Relaxed structures: Pm-3n W(110) on Ia-3 Sc2O3(110)

2 cells of W(110) on 1 of Sc2O3(110), with [1-1-1] along [1-1-1]; the film is strained by −2.3% and −2.3% in the plane and +2.1% along its normal. The learned potential PET-MAD placed the film on the substrate, for up to three pairs of terminations. DFT then relaxed up to 6 Å on each side of the interface, with the rest of the substrate held and the rest of the film rigid, and the same atoms of each slab alone.

The interface (O72Sc48W64), relaxed in r2SCAN+rVV10:
184
Lattice="8.5228 0 0 -2.8409 8.0354 0 0 0 48" pbc="T T F"
O 0.885 1.275 6.591
O 0.315 6.831 6.585
O 5.252 0.991 6.675
Sc 4.626 2.942 6.707
O 3.568 4.7 6.748
Sc 7.327 1.28 6.892
O 6.525 3.292 6.904
Sc 1.642 5.369 6.868
O 4.826 7.355 6.947
Sc -1.615 7.319 7.035
Sc 4.08 0.155 8.089
O 0.819 4.048 8.071
O 3.53 2.274 8.23
Sc 4.32 6.022 8.33
Sc 1.431 2.044 8.394
O 6.374 5.714 8.38
O 2.201 6.366 8.497
O 2.016 0.049 8.75
Sc -1.215 3.912 8.691
O -0.637 1.825 8.759
O 4.854 0.717 9.991
Sc 1.647 4.875 9.961
O 4.861 7.302 10.008
O 3.778 4.79 10.078
Sc 4.061 2.735 10.204
Sc -1.639 6.75 10.179
O 1.902 2.85 10.337
O 6.09 3.157 10.262
O -0.4 5.02 10.337
Sc 6.887 1.134 10.429
O 1.902 5.987 11.647
Sc 4.059 6.17 11.647
O -0.671 7.935 11.573
O -0.413 2.155 11.822
Sc 4.261 0 11.896
Sc -1.421 4.018 11.896
O 6.095 5.88 11.969
Sc 1.623 1.865 12.144
O 3.78 2.048 12.144
O 6.353 0.101 12.218
Sc -1.218 6.888 13.387
O 6.095 3.023 13.472
O -0.413 4.885 13.545
O 3.78 5.217 13.477
Sc 7.305 1.291 13.635
Sc 1.623 5.309 13.635
O 1.902 3.248 13.725
O 0.818 0.727 13.799
O 0.818 7.311 13.794
Sc 4.059 3.157 13.884
Sc 6.9 4.161 15.127
O -2.17 6.255 15.127
O 3.659 8.032 15.053
O 3.512 1.679 15.301
Sc 1.421 2.009 15.375
O -0.671 2.338 15.449
Sc 4.261 6.027 15.375
O 2.17 5.798 15.623
Sc 1.623 7.892 15.623
O 4.864 4.021 15.697
Sc 7.305 0.861 16.866
O 0.939 0.77 17.025
O 2.023 3.291 16.951
O -0.818 4.742 16.956
Sc 4.059 2.727 17.115
Sc -1.623 6.744 17.115
O 0.413 7.168 17.205
O 5.269 0.995 17.278
O 4.743 6.836 17.273
Sc 1.218 5.165 17.363
O 5.01 3.917 18.532
O 7.584 1.969 18.606
Sc 1.218 2.152 18.606
O 2.428 6.173 18.781
Sc 4.261 0 18.854
O 3.254 1.862 18.928
Sc -1.421 4.018 18.854
Sc 4.464 5.883 19.103
O -1.902 6.066 19.103
O 0.671 4.119 19.176
Sc 4.464 2.87 20.346
O 0.939 1.2 20.436
O 0.413 7.04 20.43
O 5.269 0.867 20.504
Sc 7.305 1.291 20.594
Sc 1.623 5.309 20.594
O 4.743 7.266 20.684
O 6.5 3.294 20.753
O 3.659 4.745 20.758
Sc -1.623 7.174 20.843
O 3.493 2.217 22.018
O 0.795 4.054 22.017
Sc 4.06 0.134 22.099
Sc 1.41 2.028 22.271
O 6.364 5.684 22.26
Sc 4.251 6.049 22.325
O 2.159 6.345 22.424
O 7.858 1.797 22.58
Sc -1.2 3.872 22.601
O 1.999 0.004 22.66
O 4.935 0.734 23.844
Sc 4.127 2.773 23.904
O 3.768 4.82 23.942
Sc 1.619 4.897 23.872
O 4.906 7.319 23.904
O 1.908 2.873 24.096
Sc -1.616 6.695 24.054
O 6.141 3.185 24.222
Sc 6.873 1.157 24.325
O -0.398 4.992 24.321
O -0.598 7.838 25.415
Sc 4.033 6.236 25.511
Sc 1.549 1.749 25.72
O 3.785 2.044 25.733
O -0.452 2.092 25.837
O 2.002 5.893 25.845
Sc -1.353 3.967 25.944
O 6.051 5.839 25.962
Sc 4.332 0.011 26.119
O 6.403 0.142 26.107
W 3.958 3.139 27.324
W -1.321 7.158 27.266
W 7.461 0.94 27.802
W 2.024 5.096 27.783
W 5.153 5.44 27.965
W 2.195 1.527 28.322
W 6.35 3.174 28.978
W 0.697 7.179 28.998
W 4.905 1.2 29.097
W -0.737 5.175 29.056
W 3.486 6.689 29.612
W -2.309 7.74 29.656
W 0.6 2.73 29.819
W 3.409 3.772 29.813
W 7.053 1.156 30.733
W 5.586 5.216 30.732
W 2.752 1.164 30.825
W 1.374 5.19 30.765
W 4.896 2.7 31.628
W -0.809 6.707 31.6
W 2.111 7.661 31.62
W -0.784 3.682 31.654
W 0.626 1.185 32.54
W 3.482 5.206 32.548
W 4.898 7.208 32.525
W 2.048 3.204 32.559
W 3.481 0.679 33.459
W 6.305 1.695 33.461
W 6.322 4.697 33.459
W 0.623 5.713 33.461
W -0.08 3.196 34.364
W 4.18 3.196 34.36
W -1.502 7.214 34.36
W 2.761 7.213 34.364
W 7.739 0.68 35.264
W 2.045 1.691 35.265
W 2.058 4.698 35.264
W 4.886 5.709 35.265
W 4.889 1.19 36.194
W 6.306 3.196 36.195
W -0.793 5.207 36.194
W 0.624 7.214 36.195
W 0.619 2.701 37.071
W 3.491 3.683 37.085
W 3.46 6.719 37.071
W -2.19 7.7 37.085
W 2.753 1.196 37.938
W 5.594 5.213 37.938
W 7.009 1.197 37.974
W 1.327 5.214 37.974
W -0.818 3.719 38.923
W 2.023 7.737 38.923
W 4.896 2.696 39.056
W -0.786 6.713 39.056
W 0.623 1.198 39.672
W 2.045 3.199 39.668
W 3.463 5.215 39.672
W 4.886 7.217 39.668
W 3.359 0.764 40.58
W 6.2 4.782 40.58
W 6.507 1.542 40.736
W 0.825 5.56 40.736
W -0.241 3.307 41.436
W 2.6 7.324 41.436

The strained slab of Pm-3n W(110) alone (W64), relaxed in r2SCAN+rVV10:
64
Lattice="8.5228 0 0 -2.8409 8.0354 0 0 0 28" pbc="T T F"
W 4.095 3.279 6.909
W -1.587 7.297 6.909
W 2.286 1.545 7.637
W 5.127 5.563 7.637
W 7.638 0.775 7.801
W 1.956 4.792 7.801
W 4.915 1.2 8.669
W 6.33 3.198 8.668
W -0.767 5.218 8.669
W 0.648 7.215 8.668
W 0.627 2.718 9.251
W 3.468 6.736 9.251
W 3.46 3.728 9.416
W -2.222 7.746 9.416
W 2.767 1.204 10.381
W 7.045 1.193 10.425
W 1.363 5.211 10.425
W 5.608 5.222 10.381
W -0.743 3.686 11.245
W 2.098 7.704 11.245
W 4.907 2.705 11.274
W -0.775 6.722 11.274
W 0.653 1.197 12.181
W 2.068 3.2 12.18
W 3.494 5.215 12.181
W 4.91 7.218 12.18
W 3.507 0.683 13.097
W 6.331 1.698 13.098
W 6.348 4.7 13.097
W 0.649 5.716 13.098
W -0.054 3.199 14.001
W 4.205 3.199 13.998
W -1.477 7.217 13.998
W 2.787 7.217 14.001
W 7.765 0.683 14.902
W 2.071 1.694 14.903
W 2.083 4.701 14.902
W 4.911 5.712 14.903
W 4.915 1.193 15.831
W 6.332 3.199 15.832
W -0.767 5.21 15.831
W 0.65 7.217 15.832
W 0.645 2.704 16.709
W 3.517 3.686 16.722
W 3.486 6.722 16.709
W -2.165 7.704 16.722
W 2.778 1.199 17.575
W 7.035 1.2 17.612
W 1.353 5.218 17.612
W 5.619 5.217 17.575
W -0.793 3.722 18.56
W 2.048 7.74 18.56
W 4.921 2.699 18.694
W -0.761 6.716 18.694
W 0.648 1.201 19.309
W 2.07 3.202 19.305
W 3.489 5.218 19.309
W 4.911 7.22 19.305
W 3.385 0.768 20.217
W 6.226 4.785 20.217
W 6.533 1.545 20.374
W 0.851 5.563 20.374
W -0.215 3.31 21.073
W 2.626 7.327 21.073

The interface (O72Sc48W64), relaxed in r2SCAN+rVV10:
184
Lattice="8.5228 0 0 -2.8409 8.0354 0 0 0 48" pbc="T T F"
O 5.066 3.939 6.514
O 7.678 1.97 6.595
O 3.161 1.71 6.747
O 2.603 6.439 6.729
Sc 1.154 2.233 6.768
Sc 7.046 3.997 6.937
Sc 1.405 8.003 6.95
O 0.702 4.106 7.076
Sc 4.493 5.791 7.102
O -1.932 6.009 7.097
Sc 4.391 2.844 8.107
O 0.416 7.025 8.342
O 5.226 0.878 8.401
O 0.933 1.186 8.423
Sc 1.641 5.304 8.417
Sc 7.297 1.265 8.5
O 3.645 4.728 8.646
O 6.461 3.25 8.704
O 4.749 7.262 8.66
Sc -1.66 7.117 8.75
O 0.826 4.019 9.907
Sc 4.036 0.143 10.044
O 3.503 2.229 9.981
O 6.346 5.679 10.191
Sc 1.421 2.01 10.281
Sc 4.25 6.023 10.265
O 2.167 6.352 10.305
O 7.85 1.783 10.506
Sc -1.213 3.865 10.505
O -0.802 8.019 10.576
Sc 1.623 4.879 11.728
O 4.864 0.724 11.818
O 4.864 7.308 11.813
O 3.78 4.787 11.886
Sc 4.059 2.727 11.976
Sc -1.623 6.744 11.976
O 1.902 2.818 12.135
O 6.095 3.15 12.066
O -0.413 5.013 12.14
Sc 6.9 1.148 12.225
O -0.671 7.935 13.394
O 1.902 5.987 13.468
Sc 4.059 6.17 13.468
O -0.413 2.155 13.642
Sc 4.261 0 13.716
Sc -1.421 4.018 13.716
O 6.095 5.88 13.79
O 6.353 0.101 14.038
Sc 1.623 1.865 13.964
O 3.78 2.048 13.964
Sc -1.218 6.888 15.207
O 6.095 3.023 15.292
O 3.78 5.217 15.297
O -0.413 4.885 15.366
Sc 7.305 1.291 15.456
O 1.902 3.248 15.546
Sc 1.623 5.309 15.456
O 0.818 0.727 15.619
O 0.818 7.311 15.614
Sc 4.059 3.157 15.704
Sc 6.9 4.161 16.947
O -2.17 6.255 16.947
O 3.659 8.032 16.873
O 3.512 1.679 17.122
Sc 1.421 2.009 17.195
Sc 4.261 6.027 17.195
O -0.671 2.338 17.269
O 2.17 5.798 17.444
Sc 1.623 7.892 17.444
O 4.864 4.021 17.517
Sc 7.305 0.861 18.687
O 0.939 0.77 18.845
O 2.023 3.291 18.771
O -0.818 4.742 18.777
Sc 4.059 2.727 18.935
Sc -1.623 6.744 18.935
O 0.413 7.168 19.025
O 5.269 0.995 19.099
O 4.743 6.836 19.093
Sc 1.218 5.165 19.183
O 7.584 1.969 20.427
Sc 1.218 2.152 20.427
O 5.01 3.917 20.353
O 2.428 6.173 20.601
Sc 4.261 0 20.675
O 3.254 1.862 20.748
Sc -1.421 4.018 20.675
Sc 4.464 5.883 20.923
O -1.902 6.066 20.923
O 0.671 4.119 20.997
O 0.94 1.213 22.241
Sc 4.465 2.877 22.152
O 0.408 7.019 22.238
O 5.265 0.874 22.308
Sc 7.31 1.289 22.403
Sc 1.643 5.298 22.449
O 6.511 3.304 22.532
O 4.719 7.274 22.481
O 3.657 4.75 22.59
Sc -1.656 7.198 22.612
Sc 4.036 0.121 23.832
O 3.493 2.234 23.854
O 0.892 4.05 23.953
O 6.323 5.739 24.013
Sc 1.424 2.041 24.156
Sc 4.193 6.053 24.208
O -0.625 1.823 24.341
Sc -1.165 3.962 24.266
O 2.138 6.343 24.276
O 2.019 0.04 24.426
O 4.899 0.696 25.61
O 6.117 3.182 25.607
O 4.844 7.404 25.57
Sc -1.766 6.892 25.717
Sc 4.075 2.803 25.79
Sc 1.615 4.886 25.905
Sc 6.905 1.132 26.035
O 3.74 4.844 25.973
O 1.951 2.724 26.133
O -0.528 5.186 26.06
W 4.098 0.122 27.334
W 6.821 3.984 27.407
W 1.956 1.74 27.961
W 4.444 5.321 27.976
W -0.539 6.289 28.112
W 5.038 2.286 28.406
W 7.746 1.938 29.026
W 2.01 5.989 29.084
W 0.554 3.978 29.242
W 3.427 7.983 29.193
W 3.333 3.487 29.789
W -2.259 7.461 29.764
W 3.314 0.481 29.911
W 6.177 4.539 29.896
W 1.278 1.921 30.867
W 5.545 1.965 30.926
W -0.158 5.996 30.878
W 4.134 5.977 30.856
W 7.728 0.426 31.733
W -0.859 3.475 31.742
W 2.018 4.459 31.749
W 1.98 7.489 31.731
W -0.857 7.98 32.649
W 3.396 1.963 32.673
W 4.818 3.974 32.655
W 6.243 5.981 32.659
W 6.259 1.454 33.574
W 0.56 2.469 33.575
W 0.577 5.471 33.574
W 3.401 6.487 33.575
W 2.698 3.97 34.478
W 6.957 3.97 34.475
W 1.275 7.988 34.475
W 5.539 7.988 34.478
W 1.994 1.454 35.379
W 4.823 2.465 35.38
W 4.835 5.472 35.379
W -0.859 6.483 35.38
W 7.667 1.964 36.308
W 0.561 3.97 36.309
W 1.985 5.981 36.308
W 3.402 7.988 36.309
W 3.428 0.439 37.199
W 3.397 3.475 37.186
W 6.269 4.457 37.199
W -2.285 7.493 37.186
W 1.264 1.971 38.089
W 5.53 1.97 38.052
W -0.152 5.987 38.052
W 4.105 5.989 38.089
W 7.641 0.475 39.038
W 1.959 4.493 39.038
W -0.85 3.47 39.171
W 1.991 7.487 39.171
W 3.4 1.972 39.786
W 4.822 3.973 39.783
W 6.241 5.989 39.786
W -0.859 7.991 39.783
W 6.137 1.538 40.694
W 0.455 5.556 40.694
W 0.762 2.316 40.851
W 3.603 6.334 40.851
W 8.219 0.063 41.551
W 2.537 4.081 41.551

The interface (O72Sc48W64), relaxed in r2SCAN+rVV10:
184
Lattice="8.5228 0 0 -2.8409 8.0354 0 0 0 48" pbc="T T F"
O 5.066 3.939 6.646
O 7.678 1.97 6.727
O 3.161 1.71 6.879
Sc 1.154 2.233 6.899
O 2.603 6.439 6.86
Sc 7.046 3.997 7.068
Sc 1.405 8.003 7.082
O 0.702 4.106 7.208
Sc 4.493 5.791 7.234
O -1.932 6.009 7.229
Sc 4.391 2.844 8.239
O 5.226 0.878 8.532
Sc 1.641 5.304 8.549
O 0.416 7.025 8.474
O 0.933 1.186 8.554
Sc 7.297 1.265 8.632
O 6.461 3.25 8.835
O 3.645 4.728 8.778
O 4.749 7.262 8.792
Sc -1.66 7.117 8.882
O 0.826 4.019 10.039
O 3.503 2.229 10.112
Sc 4.036 0.143 10.175
O 6.346 5.679 10.322
Sc 1.421 2.01 10.413
Sc 4.25 6.023 10.397
O 2.167 6.352 10.437
O 7.85 1.783 10.638
Sc -1.213 3.865 10.636
O -0.802 8.019 10.708
O 4.864 0.724 11.949
Sc 1.623 4.879 11.86
O 4.864 7.308 11.944
O 3.78 4.787 12.018
Sc 4.059 2.727 12.108
Sc -1.623 6.744 12.108
O 6.095 3.15 12.198
O 1.902 2.818 12.266
O -0.413 5.013 12.271
Sc 6.9 1.148 12.356
O -0.671 7.935 13.525
O 1.902 5.987 13.599
Sc 4.059 6.17 13.599
Sc 4.261 0 13.847
O -0.413 2.155 13.774
Sc -1.421 4.018 13.847
O 6.095 5.88 13.921
Sc 1.623 1.865 14.096
O 3.78 2.048 14.096
O 6.353 0.101 14.17
Sc -1.218 6.888 15.339
O 6.095 3.023 15.424
O 3.78 5.217 15.429
O -0.413 4.885 15.497
Sc 7.305 1.291 15.587
Sc 1.623 5.309 15.587
O 1.902 3.248 15.677
O 0.818 7.311 15.746
O 0.818 0.727 15.751
Sc 4.059 3.157 15.835
O 3.659 8.032 17.005
Sc 6.9 4.161 17.079
O -2.17 6.255 17.079
O 3.512 1.679 17.253
Sc 1.421 2.009 17.327
Sc 4.261 6.027 17.327
O -0.671 2.338 17.401
O 4.864 4.021 17.649
O 2.17 5.798 17.575
Sc 1.623 7.892 17.575
Sc 7.305 0.861 18.818
O 2.023 3.291 18.903
O -0.818 4.742 18.908
O 0.939 0.77 18.977
Sc 4.059 2.727 19.067
Sc -1.623 6.744 19.067
O 5.269 0.995 19.23
O 4.743 6.836 19.225
O 0.413 7.168 19.157
Sc 1.218 5.165 19.315
O 5.01 3.917 20.484
O 7.584 1.969 20.558
Sc 1.218 2.152 20.558
O 2.428 6.173 20.733
Sc 4.261 0 20.806
Sc -1.421 4.018 20.806
O 3.254 1.862 20.88
O 0.671 4.119 21.128
Sc 4.464 5.883 21.055
O -1.902 6.066 21.055
Sc 4.467 2.886 22.25
O 5.292 0.871 22.392
O 0.91 1.224 22.405
O 0.417 7.021 22.352
Sc 7.296 1.307 22.565
Sc 1.636 5.29 22.556
O 4.766 7.286 22.628
O 3.663 4.768 22.666
Sc -1.622 7.192 22.743
O 6.516 3.294 22.755
O 3.404 2.167 23.829
Sc 4.101 0.121 23.957
O 0.806 4.041 24.071
O 6.413 5.707 24.177
Sc 1.389 2.009 24.298
Sc 4.249 6.054 24.317
O 2.157 6.353 24.36
O 2.069 0.028 24.58
O 7.846 1.789 24.631
Sc -1.211 3.871 24.626
O 3.771 4.611 25.508
O 5.105 0.822 25.56
Sc 4.133 2.634 25.666
Sc 1.74 4.885 25.83
Sc -1.5 6.732 25.837
O 4.937 7.22 26.064
O 2.021 2.809 26.159
O 6.045 3.28 26.184
Sc 6.867 1.133 26.338
O -0.358 5.104 26.401
W 5.23 3.99 27.961
W 5.319 6.784 28.045
W 2.536 2.73 28.078
W 2.168 0.083 28.365
W -0.888 5.306 28.447
W 4.583 1.333 28.845
W 3.095 5.349 28.845
W 0.109 1.453 28.877
W 6.643 2.924 29.777
W 1.034 3.842 29.817
W 0.989 6.838 29.8
W 3.847 7.858 29.787
W 3.858 3.349 30.706
W 5.299 5.349 30.675
W -1.839 7.356 30.732
W 2.432 1.361 30.758
W -0.449 4.88 31.536
W 5.267 0.853 31.604
W -0.419 1.852 31.6
W 2.441 5.87 31.597
W 1.708 3.37 32.525
W 5.991 3.358 32.522
W 0.302 7.368 32.519
W 4.563 7.375 32.514
W 1.02 0.845 33.423
W 3.848 1.855 33.424
W 3.86 4.862 33.423
W -1.834 5.873 33.424
W 6.692 1.351 34.342
W -0.408 3.36 34.339
W 1.01 5.369 34.342
W 2.433 7.377 34.339
W 2.443 2.853 35.256
W 5.267 3.868 35.258
W 5.284 6.871 35.256
W -0.415 7.886 35.258
W 0.301 1.352 36.157
W 4.564 1.351 36.16
W -1.118 5.369 36.16
W 3.142 5.369 36.157
W 6.695 2.857 37.07
W 1.012 3.862 37.068
W 1.013 6.875 37.07
W 3.853 7.879 37.068
W 2.43 1.352 37.969
W 3.853 3.359 37.971
W 5.271 5.37 37.969
W -1.829 7.377 37.971
W 5.245 0.872 38.857
W -0.375 1.831 38.858
W -0.436 4.89 38.857
W 2.466 5.849 38.858
W 5.96 3.379 39.849
W 0.278 7.397 39.849
W 1.747 3.343 39.853
W 4.588 7.361 39.853
W 1.066 0.813 40.694
W 3.804 1.886 40.693
W 3.907 4.831 40.694
W -1.878 5.904 40.693
W 6.701 1.355 41.385
W -0.408 3.367 41.386
W 1.02 5.373 41.385
W 2.433 7.385 41.386

The strained slab of Pm-3n W(110) alone (W64), relaxed in r2SCAN+rVV10:
64
Lattice="8.5228 0 0 -2.8409 8.0354 0 0 0 26.88" pbc="T T F"
W 2.121 0.046 6.83
W 2.632 2.699 6.83
W 4.962 4.063 6.829
W 5.473 6.716 6.83
W 4.623 1.29 7.46
W 0.129 1.454 7.46
W -1.059 5.307 7.46
W 2.97 5.472 7.46
W 0.918 6.922 8.45
W 6.6 2.904 8.45
W 0.992 3.857 8.451
W 3.833 7.875 8.451
W 2.376 1.372 9.369
W 3.796 3.381 9.37
W 5.216 5.389 9.369
W -1.886 7.398 9.37
W 5.208 0.876 10.229
W -0.457 1.868 10.23
W -0.474 4.894 10.229
W 2.384 5.886 10.229
W 1.665 3.382 11.171
W 5.928 3.38 11.17
W 0.246 7.397 11.17
W 4.506 7.4 11.171
W 0.962 0.866 12.07
W 3.79 1.877 12.071
W 3.803 4.883 12.07
W -1.892 5.894 12.071
W 6.634 1.373 12.989
W -0.466 3.381 12.987
W 0.952 5.39 12.989
W 2.375 7.398 12.987
W 2.385 2.874 13.904
W 5.209 3.889 13.905
W 5.226 6.892 13.904
W -0.473 7.907 13.905
W 0.243 1.373 14.805
W 4.507 1.373 14.808
W -1.175 5.39 14.808
W 3.084 5.39 14.805
W 6.638 2.878 15.717
W 0.954 3.883 15.716
W 0.956 6.896 15.717
W 3.795 7.901 15.716
W 2.373 1.373 16.616
W 3.796 3.38 16.619
W 5.214 5.391 16.616
W -1.886 7.398 16.619
W 5.188 0.893 17.504
W -0.433 1.852 17.506
W -0.494 4.911 17.504
W 2.408 5.87 17.506
W 1.69 3.365 18.501
W 5.903 3.4 18.497
W 0.221 7.418 18.497
W 4.531 7.382 18.501
W 1.008 0.835 19.341
W 3.746 1.907 19.34
W 3.849 4.852 19.341
W -1.936 5.925 19.34
W 6.644 1.377 20.032
W -0.465 3.388 20.034
W 0.962 5.394 20.032
W 2.376 7.406 20.034
